Relaxed structures from a DFT study of interstitial H in amorphous In-Ga-Zn oxide (In:Ga:Zn = 5:1:6)

They can include metastable forms and reference structures, such as a clean host or a free molecule. Learned potentials proposed many of the starting structures, and made any amorphous part.

A periodic cell (Ga6HIn30O90Zn36, charge +1), relaxed in r2SCAN:
163
Lattice="12.7801 0 0 0 12.7801 0 0 0 12.7801" pbc="T T T"
Zn 1.576 2.964 0.013
Zn 8.227 7 0.083
Zn 11.784 1.434 0.244
Zn 1.94 5.974 0.189
O 2.127 10.3 0.194
Zn 9.784 3.961 0.313
O 12.073 9.899 0.31
O 7.335 12.661 0.506
O 4.19 12.739 0.619
In 11.739 6.227 0.723
O 5.637 9.505 0.724
Zn 4.481 7.97 0.887
O 10.769 12.627 0.984
O 5.418 2.796 1.1
In 8.877 1.038 1.21
Zn 6.878 4.062 1.208
O 0.345 2.309 1.264
In 5.659 11.59 1.385
O 8.518 3.029 1.705
O 0.788 5.541 1.692
In 8.516 9.98 1.775
O 8.619 7.804 1.863
O 10.878 4.576 1.958
H 9.611 7.68 1.986
Zn 2.396 10.106 2.18
O 11.14 7.489 2.339
O 1.214 8.572 2.303
In 12.049 9.385 2.384
O 6.575 5.447 2.501
Zn 1.112 1.198 2.74
Ga 5.004 2.075 2.718
Zn 12.674 3.995 2.7
O 4.274 7.622 2.785
O 10.231 10.381 2.804
O 4.142 10.674 2.76
O 6.989 10.748 2.917
O 1.792 11.918 3.042
O 3.157 1.598 3.057
Zn 10.681 12.281 3.086
O 5.642 0.377 3.151
Zn 7.793 6.676 3.238
O 9.012 0.505 3.279
In 9.432 3.893 3.38
In 1.548 6.716 3.393
In 5.484 9.21 3.441
O 2.909 5.156 3.474
O 12.319 0.276 3.643
In 4.878 5.738 3.619
In 3.709 12.416 3.865
Zn 7.306 12.493 3.939
O 0.786 2.831 4.004
Ga 11.046 6.668 4
O 5.026 3.316 4.078
O 9.351 5.895 4.186
O 12.478 5.56 4.274
O 12.35 10.148 4.322
In 2.808 3.312 4.38
O 6.824 7.846 4.359
Ga 0.642 11.64 4.509
O 7.948 3.089 4.618
O 10.803 3.017 4.761
Zn 12.378 1.594 5.137
Zn 10.556 9.837 5.116
In 9.244 1.638 5.343
O 1.841 7.585 5.266
O 11.143 7.948 5.291
O 5.088 9.752 5.417
O 8.693 10.268 5.357
O 1.881 10.383 5.602
O 5.161 5.439 5.658
O 7.588 0.211 5.849
In 6.368 3.728 5.768
Zn 0.431 8.937 5.782
Zn 3.294 8.96 5.759
O 10.388 12.666 5.845
O 3.909 12.503 5.912
In 7.229 8.957 6.025
In 12.069 4.464 6.068
Zn 8.833 6.078 6.062
O 0.498 12.65 6.084
O 3.048 2.71 6.28
Ga 8.89 11.737 6.381
O 12.412 2.541 6.911
Zn 5.109 11.17 6.87
O 7.568 5.008 6.986
O 1.15 4.803 7.053
O 10.533 5.547 7.083
O 8.696 7.781 7.069
O 11.328 10.026 7.102
Zn 11.744 11.932 7.144
In 4.295 1.369 7.22
Zn 5.341 6.321 7.239
O 3.795 7.656 7.2
In 2.101 11.764 7.204
O 9.135 2.211 7.447
In 1.947 6.665 7.374
In 10.896 7.796 7.42
O 6.016 2.546 7.532
O 0.332 8.036 7.617
O 6.376 9.787 7.709
In 1.596 2.813 7.768
In 7.462 1.014 8.111
O 3.569 10.444 8.056
O 2.49 0.789 8.217
Zn 11.028 1.995 8.167
O 8.613 11.815 8.18
O 5.615 12.685 8.168
In 8.985 4.242 8.302
Zn 4.825 8.807 8.424
O 11.4 0.219 8.774
Zn 7.824 7.541 8.819
O 5.943 6.947 8.899
Zn 12.558 9.554 8.886
O 0.857 11.207 8.93
Zn 7.361 10.677 9.091
O 3.473 3.017 9.159
O 2.676 6.327 9.54
O 10.966 8.318 9.53
Zn 5.536 3.04 9.639
O 10.579 3.358 9.55
O 12.493 5.778 9.624
O 8.804 5.994 9.64
O 0.68 2.198 9.744
Zn 9.842 12.302 9.668
Zn 0.225 0.101 9.857
O 7.611 3.472 9.864
In 2.695 10.204 9.943
O 8.025 9.064 9.993
Zn 4.906 12.415 9.977
O 8.412 0.785 10.102
Zn 2.659 1.458 10.102
Zn 3.045 4.498 10.269
Zn 1.017 6.996 10.348
O 4.482 9 10.396
In 12.496 3.893 10.489
In 10.688 6.333 10.456
O 1.107 9 10.529
In 4.508 6.884 10.648
O 3.11 12.115 10.612
Zn 9.176 2.472 10.678
O 5.066 4.769 10.672
O 6.368 11.297 10.668
O 5.537 1.386 10.793
In 7.117 5.291 10.825
O 10.636 11.11 10.949
In 9.796 9.216 11.126
Zn 7.109 0.207 11.416
O 1.616 4.462 11.644
In 6.466 9.364 11.56
O 6.546 7.196 11.782
O 0.183 12.713 11.92
O 2.704 1.666 12.042
O 11.247 4.812 11.967
O 10.11 7.367 12.209
O 0.459 7.268 12.345
O 10.043 2.084 12.391
Ga 0.858 9.078 12.409
Zn 4.672 1.668 12.514
O 3.502 6.907 12.504
Ga 11.559 11.562 12.46
O 8.375 9.757 12.57
In 2.345 12.364 12.55
O 8.098 5.004 12.672

A periodic cell (Ga6HIn30O90Zn36, charge +1), relaxed in HSE06:
163
Lattice="12.7801 0 0 0 12.7801 0 0 0 12.7801" pbc="T T T"
Zn 1.592 2.942 0.006
Zn 8.236 7.008 0.069
Zn 11.78 1.421 0.246
Zn 1.954 5.979 0.19
O 2.112 10.309 0.216
Zn 9.789 3.969 0.327
O 12.085 9.907 0.324
O 7.322 12.691 0.499
O 4.191 12.717 0.61
In 11.761 6.222 0.727
O 5.621 9.527 0.678
Zn 4.513 7.959 0.888
O 10.757 12.629 0.965
O 5.414 2.793 1.113
In 8.869 1.044 1.206
Zn 6.885 4.058 1.233
O 0.35 2.299 1.254
In 5.661 11.58 1.374
O 8.529 3.03 1.722
O 0.798 5.549 1.704
In 8.516 9.948 1.776
O 8.628 7.783 1.862
O 10.885 4.578 1.967
H 9.612 7.658 1.986
Zn 2.388 10.111 2.197
O 11.152 7.474 2.34
O 1.21 8.568 2.351
In 12.046 9.368 2.387
O 6.566 5.443 2.52
Zn 1.107 1.195 2.746
Ga 5.004 2.075 2.729
Zn 12.682 3.991 2.694
O 4.337 7.621 2.785
O 10.233 10.373 2.764
O 4.152 10.673 2.761
O 6.993 10.745 2.888
O 5.637 0.376 3.148
O 3.162 1.597 3.065
O 1.801 11.918 3.072
Zn 10.682 12.275 3.059
O 9.021 0.511 3.263
Zn 7.782 6.674 3.253
In 9.447 3.884 3.388
In 1.52 6.705 3.421
O 2.901 5.165 3.521
In 5.488 9.225 3.464
O 12.318 0.265 3.642
In 4.866 5.726 3.611
In 3.716 12.415 3.855
Zn 7.317 12.507 3.913
O 0.796 2.828 3.999
Ga 11.036 6.661 4.002
O 5.022 3.308 4.093
O 9.349 5.881 4.187
O 12.466 5.557 4.292
O 6.886 7.92 4.345
O 12.335 10.155 4.311
In 2.809 3.301 4.38
Ga 0.635 11.636 4.517
O 7.959 3.088 4.619
O 10.799 3.015 4.772
Zn 12.378 1.595 5.133
Zn 10.565 9.83 5.138
O 1.814 7.58 5.278
O 11.133 7.937 5.296
In 9.243 1.648 5.356
O 5.062 9.738 5.421
O 8.711 10.282 5.374
O 5.247 5.468 5.625
O 1.852 10.385 5.626
O 7.597 0.222 5.833
In 6.388 3.731 5.766
Zn 0.413 8.942 5.791
Zn 3.267 8.965 5.771
O 3.898 12.51 5.896
O 10.387 12.691 5.862
In 7.268 8.964 6.033
In 12.074 4.468 6.082
Zn 8.855 6.062 6.078
O 0.5 12.654 6.084
O 3.047 2.723 6.282
Ga 8.892 11.76 6.378
O 12.421 2.553 6.911
Zn 5.095 11.167 6.856
O 7.605 4.971 6.989
O 1.142 4.808 7.076
O 10.554 5.549 7.095
O 8.702 7.772 7.077
O 11.347 10.022 7.103
Zn 11.748 11.94 7.145
In 4.293 1.369 7.195
Zn 5.289 6.337 7.221
O 3.757 7.644 7.203
In 2.099 11.778 7.203
In 1.919 6.668 7.378
In 10.896 7.783 7.424
O 9.129 2.205 7.458
O 6.009 2.536 7.511
O 0.315 8.022 7.629
O 6.376 9.785 7.682
In 1.602 2.821 7.768
O 3.558 10.441 8.04
In 7.456 1.013 8.104
O 5.613 12.694 8.148
O 2.504 0.799 8.209
Zn 11.037 1.999 8.167
O 8.603 11.821 8.172
In 8.98 4.228 8.325
Zn 4.827 8.803 8.408
O 11.397 0.221 8.782
Zn 7.815 7.524 8.827
O 5.924 6.967 8.872
Zn 12.552 9.555 8.873
O 0.859 11.209 8.914
Zn 7.351 10.672 9.071
O 3.458 3.042 9.157
O 10.943 8.314 9.522
Zn 5.525 3.044 9.637
O 10.58 3.361 9.553
O 2.674 6.343 9.551
O 0.675 2.225 9.74
O 12.482 5.793 9.65
O 8.801 5.982 9.656
Zn 9.835 12.3 9.663
Zn 0.217 0.09 9.862
O 7.608 3.476 9.876
In 2.694 10.192 9.915
O 8.016 9.066 9.986
Zn 4.905 12.413 9.96
O 8.403 0.786 10.091
Zn 2.661 1.483 10.094
Zn 3.042 4.521 10.274
Zn 1.017 7.009 10.361
O 4.472 8.996 10.378
In 12.495 3.912 10.487
In 10.678 6.339 10.462
O 1.107 9.018 10.534
In 4.517 6.892 10.641
O 3.108 12.089 10.592
Zn 9.179 2.461 10.676
O 5.079 4.787 10.655
O 6.367 11.291 10.652
O 5.519 1.384 10.786
In 7.12 5.279 10.846
O 10.61 11.102 10.962
In 9.775 9.214 11.114
Zn 7.097 0.202 11.402
In 6.464 9.368 11.545
O 1.611 4.454 11.656
O 6.556 7.199 11.758
O 0.177 12.697 11.914
O 2.705 1.637 12.035
O 11.254 4.826 11.973
O 10.118 7.38 12.196
O 10.035 2.095 12.403
O 0.477 7.282 12.364
Ga 0.856 9.094 12.406
Zn 4.677 1.651 12.526
O 3.536 6.886 12.504
Ga 11.553 11.553 12.459
In 2.366 12.34 12.52
O 8.366 9.726 12.577
O 8.095 5.006 12.679

A periodic cell (Ga6HIn30O90Zn36, charge -1), relaxed in r2SCAN:
163
Lattice="12.7801 0 0 0 12.7801 0 0 0 12.7801" pbc="T T T"
O 2.088 10.261 0.124
Zn 11.762 1.402 0.227
Zn 1.959 5.93 0.222
Zn 8.218 6.934 0.165
Zn 9.791 3.945 0.323
O 7.228 0.007 0.483
O 5.543 9.56 0.6
In 11.691 6.273 0.735
O 4.155 12.715 0.674
Zn 4.48 7.99 0.837
O 10.723 12.615 0.948
In 8.851 1.002 1.222
O 0.341 2.265 1.244
O 5.421 2.751 1.165
Zn 6.887 4.009 1.284
In 5.683 11.574 1.384
O 8.555 2.995 1.727
O 0.772 5.483 1.672
H 12.715 11.161 1.674
O 8.119 7.822 1.812
In 8.591 9.79 1.808
O 10.856 4.61 1.962
Zn 2.423 10.11 2.142
O 11.315 7.586 2.338
O 1.32 8.521 2.263
In 12.178 9.512 2.268
Zn 1.161 1.179 2.742
Zn 12.635 3.977 2.699
O 6.672 5.238 2.745
O 4.395 7.576 2.726
Ga 5.046 1.992 2.78
O 4.177 10.611 2.76
O 7.011 10.67 2.85
O 10.252 10.349 2.854
Zn 10.739 12.274 3
O 3.186 1.555 3.087
O 1.87 11.913 3.093
O 5.703 0.294 3.211
O 9.026 0.427 3.275
Zn 7.798 6.698 3.254
In 9.394 3.932 3.4
In 1.521 6.671 3.358
In 5.563 9.155 3.421
O 2.945 5.148 3.454
O 12.354 0.27 3.645
In 4.915 5.747 3.679
Ga 11.047 6.737 3.938
In 3.77 12.346 3.912
O 0.796 2.828 3.974
Zn 7.398 12.267 4.036
O 5.023 3.213 4.151
O 9.376 5.928 4.185
O 12.46 5.591 4.274
In 2.826 3.297 4.37
O 12.399 10.107 4.355
O 6.724 7.694 4.516
Ga 0.66 11.624 4.492
O 7.949 3.059 4.63
O 10.796 3.022 4.725
Zn 10.455 9.812 4.836
Zn 12.339 1.591 5.114
O 1.872 7.538 5.241
O 8.56 10.345 5.215
In 9.228 1.581 5.301
O 11.054 7.98 5.278
O 5.13 9.8 5.393
Zn 0.498 8.906 5.646
O 1.96 10.359 5.595
O 5.016 5.334 5.722
Zn 3.35 8.96 5.748
In 6.373 3.72 5.767
O 7.707 0.107 5.907
O 10.471 12.767 5.871
In 7.206 9.001 6.025
O 3.924 12.509 5.958
In 12.014 4.486 6.058
Zn 8.851 6.136 6.063
O 0.542 12.598 6.092
O 2.971 2.677 6.282
Ga 9.167 11.566 6.462
O 12.394 2.543 6.878
O 10.765 10.268 6.923
Zn 5.138 11.193 6.904
O 7.534 5.066 6.954
O 1.097 4.83 7.073
O 10.48 5.514 7.088
O 8.67 7.835 7.094
Zn 5.361 6.295 7.226
O 3.78 7.668 7.191
In 2.129 11.725 7.22
Zn 11.811 11.931 7.152
In 4.261 1.403 7.264
In 1.909 6.695 7.347
O 9.121 2.241 7.413
In 10.798 8.098 7.38
O 6.031 2.528 7.522
O 0.257 8.185 7.511
O 6.382 9.799 7.741
In 1.544 2.808 7.77
In 7.488 0.938 7.995
Zn 10.989 1.984 8.114
O 3.596 10.447 8.098
O 2.444 0.762 8.241
O 8.638 11.802 8.206
O 5.596 12.707 8.185
In 8.98 4.258 8.255
Zn 4.84 8.789 8.421
O 11.421 0.234 8.763
O 5.949 6.973 8.865
Zn 7.827 7.559 8.861
O 0.825 11.147 8.934
O 3.509 2.966 9.13
Zn 12.704 9.425 9.077
Zn 7.421 10.648 9.116
O 10.581 3.35 9.522
O 2.724 6.278 9.493
O 11.018 8.394 9.53
Zn 5.596 3.006 9.629
O 12.5 5.781 9.615
O 8.816 5.997 9.626
Zn 9.845 12.337 9.683
O 0.684 2.213 9.753
O 7.625 3.497 9.849
Zn 0.201 0.054 9.88
O 8.129 9.062 10.04
In 2.789 10.183 10.009
Zn 4.93 12.421 9.997
O 8.395 0.818 10.051
Zn 2.654 1.448 10.11
Zn 3.096 4.452 10.248
In 10.697 6.37 10.422
Zn 1.111 6.837 10.416
O 4.531 8.976 10.398
In 12.461 3.888 10.485
O 1.25 8.876 10.496
O 5.092 4.751 10.647
In 4.548 6.867 10.643
O 3.126 12.112 10.636
Zn 9.182 2.478 10.651
O 6.395 11.292 10.658
O 5.525 1.392 10.822
In 7.15 5.28 10.843
O 10.659 11.215 10.963
In 9.914 9.276 11.243
Zn 7.134 0.222 11.379
O 1.64 4.451 11.609
In 6.568 9.362 11.579
O 6.551 7.176 11.733
O 0.207 12.686 11.928
O 2.712 1.664 12.048
O 11.236 4.826 11.958
O 10.065 7.329 12.195
O 0.485 7.192 12.325
Ga 0.843 9.009 12.348
O 10.037 2.085 12.373
O 3.508 6.867 12.488
Ga 11.624 11.492 12.521
Zn 4.682 1.631 12.562
O 8.438 9.932 12.58
In 2.329 12.357 12.571
O 8.064 4.952 12.709
O 11.884 9.643 12.699
Zn 1.55 2.957 12.769

A periodic cell (Ga6HIn30O90Zn36, charge -1), relaxed in HSE06:
163
Lattice="12.7801 0 0 0 12.7801 0 0 0 12.7801" pbc="T T T"
Zn 11.757 1.394 0.233
Zn 1.978 5.936 0.227
Zn 8.237 6.934 0.151
O 2.072 10.267 0.157
Zn 9.799 3.952 0.329
O 7.235 0.007 0.482
O 5.548 9.569 0.575
In 11.717 6.269 0.736
O 4.157 12.684 0.658
Zn 4.517 7.979 0.849
O 10.722 12.608 0.927
In 8.845 1.01 1.22
O 0.35 2.253 1.23
O 5.426 2.737 1.171
Zn 6.893 4.007 1.297
In 5.684 11.563 1.38
O 8.564 2.997 1.742
O 0.785 5.492 1.684
H 12.74 11.129 1.736
O 8.188 7.791 1.813
In 8.581 9.763 1.808
O 10.869 4.608 1.96
Zn 2.407 10.116 2.171
O 11.344 7.567 2.345
O 1.323 8.514 2.336
In 12.183 9.495 2.288
Zn 1.156 1.175 2.745
Zn 12.651 3.975 2.689
O 6.63 5.257 2.727
O 4.437 7.585 2.738
Ga 5.05 1.989 2.787
O 10.242 10.331 2.84
O 4.182 10.615 2.765
O 7.01 10.659 2.837
Zn 10.741 12.26 2.969
O 3.195 1.553 3.09
O 1.877 11.919 3.124
O 5.7 0.29 3.206
O 9.035 0.431 3.256
Zn 7.777 6.692 3.255
In 9.419 3.924 3.402
In 1.494 6.66 3.39
O 2.93 5.15 3.49
In 5.557 9.174 3.454
O 12.349 0.257 3.641
In 4.891 5.744 3.667
Ga 11.029 6.732 3.943
In 3.775 12.35 3.905
O 0.809 2.824 3.966
Zn 7.409 12.281 4.012
O 5.023 3.196 4.165
O 9.367 5.911 4.178
O 12.442 5.592 4.295
In 2.832 3.282 4.369
O 12.383 10.106 4.373
O 6.765 7.751 4.51
Ga 0.647 11.621 4.495
O 7.964 3.073 4.631
O 10.798 3.006 4.72
Zn 10.438 9.81 4.823
Zn 12.336 1.592 5.102
O 8.559 10.361 5.228
In 9.224 1.595 5.307
O 1.848 7.525 5.264
O 11.001 7.972 5.287
O 5.114 9.789 5.408
O 1.945 10.36 5.614
O 5.065 5.351 5.691
Zn 0.499 8.915 5.655
In 6.389 3.727 5.762
Zn 3.332 8.965 5.778
O 10.466 0.014 5.88
O 7.714 0.124 5.893
O 3.918 12.52 5.945
In 7.231 9.009 6.035
In 12.013 4.478 6.065
Zn 8.876 6.122 6.077
O 0.544 12.599 6.087
O 2.971 2.695 6.286
Ga 9.164 11.594 6.454
O 12.406 2.547 6.872
O 10.757 10.298 6.923
Zn 5.128 11.193 6.899
O 7.545 5.051 6.957
O 1.081 4.836 7.097
O 10.465 5.431 7.087
O 8.677 7.832 7.107
In 4.26 1.407 7.244
Zn 5.325 6.297 7.219
O 3.748 7.649 7.203
In 2.128 11.741 7.213
Zn 11.81 11.958 7.15
In 1.877 6.699 7.35
O 9.114 2.233 7.422
In 10.775 8.178 7.381
O 6.026 2.517 7.496
O 0.232 8.188 7.514
O 6.381 9.792 7.727
In 1.546 2.817 7.766
In 7.481 0.939 7.985
Zn 10.996 1.999 8.111
O 3.581 10.437 8.073
O 2.457 0.773 8.234
O 8.621 11.808 8.193
O 5.591 12.715 8.171
In 8.973 4.245 8.259
Zn 4.845 8.776 8.41
O 11.419 0.248 8.77
O 5.936 6.978 8.852
Zn 7.82 7.542 8.871
O 0.82 11.151 8.905
O 3.511 2.988 9.13
Zn 12.706 9.426 9.077
Zn 7.414 10.641 9.102
O 10.584 3.35 9.531
O 2.721 6.295 9.511
O 11.002 8.402 9.521
Zn 5.591 3.006 9.636
O 12.494 5.805 9.641
O 8.816 5.985 9.638
O 0.692 2.256 9.742
Zn 9.837 12.341 9.661
Zn 0.198 0.037 9.874
O 7.621 3.5 9.852
O 8.385 0.817 10.044
O 8.123 9.063 10.035
In 2.796 10.166 9.973
Zn 4.931 12.417 9.986
Zn 2.66 1.476 10.1
Zn 3.098 4.473 10.249
In 10.689 6.378 10.417
Zn 1.116 6.85 10.44
O 4.519 8.967 10.381
In 12.459 3.913 10.475
O 1.248 8.903 10.501
Zn 9.184 2.468 10.645
O 5.104 4.768 10.643
In 4.559 6.871 10.646
O 6.393 11.282 10.648
O 3.124 12.078 10.613
O 5.515 1.383 10.821
In 7.155 5.27 10.853
O 10.629 11.203 10.948
In 9.898 9.272 11.235
Zn 7.128 0.209 11.373
O 1.643 4.448 11.624
In 6.576 9.364 11.572
O 6.57 7.179 11.713
O 0.206 12.666 11.914
O 2.712 1.628 12.039
O 11.249 4.839 11.96
O 10.087 7.339 12.178
Ga 0.834 9.038 12.345
O 10.026 2.09 12.386
O 0.511 7.216 12.35
O 3.549 6.849 12.499
Ga 11.603 11.495 12.488
In 2.346 12.328 12.536
Zn 4.686 1.608 12.572
O 8.436 9.902 12.586
O 8.066 4.947 12.705
O 11.888 9.666 12.7
Zn 1.568 2.935 12.756

A periodic cell (Ga6HIn30O90Zn36, charge +1), relaxed in r2SCAN:
163
Lattice="12.7801 0 0 0 12.7801 0 0 0 12.7801" pbc="T T T"
Zn 8.228 6.997 0.142
Zn 11.796 1.424 0.249
Zn 1.904 5.977 0.192
O 2.133 10.284 0.208
Zn 9.789 3.962 0.311
O 12.074 9.901 0.321
O 7.257 0.018 0.486
O 5.516 9.619 0.615
In 11.697 6.254 0.749
O 4.149 12.765 0.678
Zn 4.339 8.141 0.835
O 10.774 12.619 0.983
O 5.385 2.801 1.086
Zn 6.896 3.946 1.114
In 8.888 1.02 1.199
O 0.36 2.306 1.264
In 5.673 11.621 1.367
O 8.519 3.023 1.715
O 0.776 5.538 1.703
H 6.237 6.192 1.729
O 7.958 7.877 1.808
In 8.583 9.832 1.788
O 10.884 4.553 1.961
Zn 2.419 10.118 2.202
O 1.244 8.573 2.308
O 6.454 5.51 2.388
O 11.165 7.497 2.354
In 12.063 9.37 2.395
Zn 1.147 1.211 2.748
Ga 5.015 2.091 2.722
Zn 12.687 3.982 2.682
O 4.38 7.655 2.721
O 4.174 10.667 2.781
O 10.244 10.364 2.856
O 7.029 10.741 2.866
O 1.815 11.931 3.045
O 3.182 1.625 3.088
Zn 10.691 12.275 3.098
O 5.662 0.394 3.152
O 9.024 0.509 3.269
Zn 7.901 6.767 3.285
In 9.478 3.846 3.388
In 1.484 6.711 3.412
In 5.588 9.212 3.391
O 2.942 5.239 3.54
O 12.336 0.282 3.637
In 4.869 5.922 3.844
In 3.737 12.421 3.86
Zn 7.323 12.468 3.91
O 0.821 2.855 4
O 5.081 3.37 4.047
Ga 11.025 6.676 3.98
O 9.335 5.859 4.182
O 12.454 5.56 4.285
O 12.373 10.137 4.335
In 2.849 3.363 4.384
O 6.643 7.577 4.495
Ga 0.654 11.642 4.501
O 7.971 3.084 4.626
O 10.822 2.975 4.772
Zn 12.422 1.607 5.129
Zn 10.535 9.824 5.074
In 9.254 1.597 5.343
O 1.854 7.599 5.269
O 11.095 7.935 5.29
O 8.635 10.182 5.349
O 5.148 9.736 5.381
O 1.908 10.388 5.595
Zn 3.326 8.975 5.747
O 7.585 0.182 5.83
In 6.374 3.678 5.784
O 5.039 5.306 5.8
Zn 0.446 8.961 5.804
O 10.36 12.579 5.795
O 3.926 12.48 5.91
In 7.172 8.873 6.04
In 12.087 4.47 6.08
Zn 8.841 6.053 6.077
O 0.496 12.644 6.082
O 3.048 2.66 6.255
Ga 8.853 11.669 6.354
O 12.434 2.547 6.911
Zn 5.119 11.146 6.863
O 1.179 4.81 7.041
O 7.557 4.988 6.986
O 10.534 5.53 7.086
O 8.687 7.755 7.077
O 11.327 10.008 7.086
Zn 11.727 11.918 7.115
In 4.304 1.343 7.217
O 3.841 7.644 7.173
In 2.101 11.762 7.204
Zn 5.361 6.247 7.325
O 9.145 2.192 7.438
In 1.973 6.677 7.365
In 10.895 7.802 7.416
O 6.024 2.516 7.545
O 0.34 8.036 7.62
O 6.363 9.751 7.723
In 1.621 2.822 7.765
O 3.564 10.43 8.041
In 7.475 0.984 8.097
O 2.502 0.781 8.223
Zn 11.049 1.999 8.166
O 8.616 11.786 8.16
O 5.627 12.657 8.159
In 8.986 4.228 8.308
Zn 4.811 8.787 8.436
O 11.407 0.211 8.744
Zn 7.839 7.541 8.834
Zn 12.552 9.553 8.9
O 0.862 11.199 8.931
O 5.974 6.897 8.955
O 3.464 3.03 9.146
Zn 7.357 10.663 9.083
O 2.685 6.339 9.536
O 10.959 8.326 9.534
O 10.579 3.345 9.552
O 12.486 5.782 9.627
O 8.82 5.986 9.639
Zn 9.854 12.286 9.643
O 0.674 2.201 9.739
Zn 5.534 3.038 9.652
Zn 0.221 0.095 9.849
O 7.609 3.478 9.878
In 2.694 10.193 9.938
O 8.032 9.059 10.005
Zn 4.903 12.397 9.965
O 8.429 0.776 10.08
Zn 2.659 1.46 10.096
Zn 3.045 4.507 10.268
Zn 1.018 6.996 10.345
O 4.474 8.994 10.385
In 12.49 3.898 10.493
In 10.69 6.354 10.472
O 1.103 8.996 10.538
O 3.118 12.097 10.618
Zn 9.175 2.465 10.679
O 5.054 4.759 10.704
In 4.507 6.889 10.688
O 6.378 11.299 10.652
O 5.519 1.379 10.776
In 7.109 5.32 10.806
O 10.688 11.107 10.914
In 9.795 9.238 11.144
Zn 7.112 0.212 11.383
O 1.611 4.465 11.642
In 6.499 9.373 11.572
O 6.518 7.194 11.784
O 0.187 12.712 11.919
O 2.7 1.658 12.025
O 11.235 4.831 11.975
O 10.068 7.383 12.225
O 0.422 7.267 12.347
O 10.05 2.085 12.396
Ga 0.856 9.069 12.419
Zn 4.666 1.641 12.507
O 3.439 6.957 12.508
Ga 11.564 11.557 12.454
O 8.407 9.916 12.557
In 2.345 12.352 12.551
O 8.071 4.993 12.679
Zn 1.581 2.958 12.778

A periodic cell (Ga6HIn30O90Zn36, charge +1), relaxed in HSE06:
163
Lattice="12.7801 0 0 0 12.7801 0 0 0 12.7801" pbc="T T T"
Zn 8.245 6.996 0.119
Zn 1.927 5.981 0.193
O 2.113 10.298 0.225
Zn 11.789 1.41 0.25
Zn 9.799 3.962 0.325
O 12.082 9.905 0.332
O 7.255 0.015 0.49
O 5.52 9.621 0.579
In 11.725 6.245 0.748
O 4.153 12.733 0.67
Zn 4.409 8.097 0.839
O 10.759 12.617 0.965
O 5.388 2.791 1.102
Zn 6.909 3.933 1.14
In 8.879 1.018 1.199
O 0.362 2.293 1.254
In 5.671 11.596 1.365
O 8.533 3.015 1.733
O 0.787 5.541 1.709
H 6.292 6.196 1.759
O 8.001 7.847 1.794
In 8.561 9.808 1.78
O 10.888 4.552 1.968
Zn 2.404 10.121 2.21
O 1.237 8.567 2.35
O 6.48 5.503 2.407
O 11.198 7.47 2.357
In 12.054 9.351 2.393
Zn 1.13 1.195 2.75
Ga 5.01 2.082 2.733
Zn 12.694 3.974 2.673
O 4.453 7.618 2.724
O 10.233 10.343 2.815
O 4.177 10.65 2.781
O 7.018 10.723 2.856
O 3.185 1.613 3.097
O 1.82 11.929 3.074
Zn 10.685 12.257 3.067
O 5.653 0.386 3.157
O 9.027 0.503 3.256
Zn 7.911 6.792 3.309
In 9.485 3.848 3.395
In 1.455 6.701 3.434
In 5.575 9.211 3.442
O 12.326 0.261 3.633
O 2.901 5.218 3.567
In 4.839 5.838 3.778
In 3.74 12.406 3.853
Zn 7.329 12.469 3.893
O 0.816 2.834 3.992
O 5.066 3.379 4.043
Ga 11.025 6.664 3.985
O 9.341 5.851 4.187
O 12.447 5.548 4.303
O 12.355 10.144 4.317
In 2.83 3.329 4.381
O 6.726 7.686 4.501
Ga 0.643 11.637 4.51
O 7.968 3.085 4.615
O 10.807 2.976 4.782
Zn 12.401 1.6 5.125
Zn 10.541 9.817 5.082
In 9.242 1.613 5.349
O 1.817 7.594 5.278
O 11.085 7.925 5.294
O 5.106 9.737 5.399
O 8.662 10.219 5.369
O 1.872 10.392 5.62
O 5.148 5.362 5.732
O 7.593 0.196 5.819
In 6.396 3.692 5.784
Zn 0.42 8.966 5.811
Zn 3.289 8.981 5.763
O 10.366 12.627 5.823
O 3.907 12.5 5.896
In 12.083 4.474 6.098
Zn 8.861 6.054 6.094
In 7.221 8.911 6.06
O 0.496 12.65 6.08
O 3.061 2.706 6.269
Ga 8.868 11.709 6.359
O 12.439 2.558 6.91
Zn 5.101 11.157 6.855
O 7.6 4.958 6.987
O 1.161 4.816 7.072
O 10.552 5.538 7.101
O 8.699 7.759 7.092
O 11.349 10.008 7.081
Zn 11.734 11.927 7.121
In 4.298 1.353 7.198
O 3.786 7.643 7.183
In 2.096 11.779 7.203
Zn 5.304 6.299 7.281
O 9.135 2.191 7.447
In 1.935 6.681 7.372
In 10.893 7.8 7.42
O 6.018 2.513 7.517
O 0.32 8.024 7.632
O 6.361 9.769 7.703
In 1.621 2.83 7.766
O 3.551 10.438 8.031
In 7.467 0.991 8.095
O 5.62 12.679 8.144
O 2.507 0.799 8.211
Zn 11.051 2.001 8.162
O 8.609 11.801 8.158
In 8.985 4.218 8.327
Zn 4.813 8.794 8.42
O 11.403 0.216 8.756
Zn 7.828 7.523 8.844
O 5.944 6.944 8.907
Zn 12.548 9.555 8.889
O 0.862 11.204 8.915
Zn 7.354 10.665 9.07
O 3.454 3.049 9.151
O 2.681 6.352 9.547
O 10.941 8.322 9.527
O 10.581 3.349 9.554
Zn 9.848 12.29 9.645
O 0.671 2.229 9.738
Zn 5.525 3.041 9.653
O 12.477 5.796 9.654
O 8.813 5.974 9.657
Zn 0.211 0.085 9.857
O 7.607 3.478 9.883
In 2.691 10.187 9.915
O 8.027 9.065 9.994
Zn 4.903 12.398 9.953
O 8.416 0.777 10.077
Zn 2.658 1.485 10.091
Zn 3.043 4.529 10.272
Zn 1.02 7.008 10.359
O 4.458 8.993 10.37
In 12.489 3.917 10.49
In 10.681 6.358 10.473
O 1.102 9.017 10.54
O 6.373 11.294 10.639
O 3.111 12.08 10.598
Zn 9.18 2.454 10.676
O 5.071 4.781 10.675
In 4.519 6.899 10.669
O 5.507 1.377 10.778
In 7.117 5.299 10.828
O 10.666 11.099 10.925
In 9.78 9.234 11.131
Zn 7.101 0.201 11.381
In 6.504 9.375 11.554
O 1.609 4.457 11.654
O 6.537 7.195 11.746
O 0.182 12.697 11.917
O 2.703 1.63 12.025
O 11.243 4.841 11.979
O 10.086 7.392 12.209
O 10.039 2.089 12.406
O 0.45 7.279 12.364
Ga 0.851 9.087 12.413
Zn 4.67 1.621 12.522
O 3.496 6.916 12.512
Ga 11.557 11.547 12.454
In 2.363 12.332 12.523
O 8.401 9.888 12.553
O 8.07 4.983 12.684
Zn 1.595 2.938 12.775
